Relaxed structures: P63/mmc Ho(0001) on P63/mmc Dy(0001)

1 cell of Ho(0001) on 1 of Dy(0001), with [1-210] along [11-20]; the film is strained by +0.7% and +0.7% in the plane and −0.5% along its normal. The learned potential PET-MAD placed the film on the substrate, for up to three pairs of terminations. DFT then relaxed up to 6 Å on each side of the interface, with the rest of the substrate held and the rest of the film rigid, and the same atoms of each slab alone.

The interface (Dy5Ho5), relaxed in r2SCAN+rVV10:
10
Lattice="3.6199 0 0 -1.8099 3.1349 0 0 0 40.32" pbc="T T F"
Dy 1.81 1.032 7.389
Dy 0.001 2.087 10.132
Dy 1.81 1.045 12.991
Dy 0.003 2.087 15.802
Dy 1.817 1.038 18.596
Ho 0.006 2.082 21.374
Ho 1.816 1.038 24.126
Ho 0.007 2.082 26.887
Ho 1.82 1.036 29.744
Ho 0.019 2.075 32.485

The strained slab of P63/mmc Ho(0001) alone (Ho5), relaxed in r2SCAN+rVV10:
5
Lattice="3.6199 0 0 -1.8099 3.1349 0 0 0 25.6" pbc="T T F"
Ho -0.03 2.099 7.351
Ho 1.802 1.043 10.044
Ho 0.004 2.084 12.812
Ho 1.817 1.038 15.67
Ho 0.016 2.078 18.411
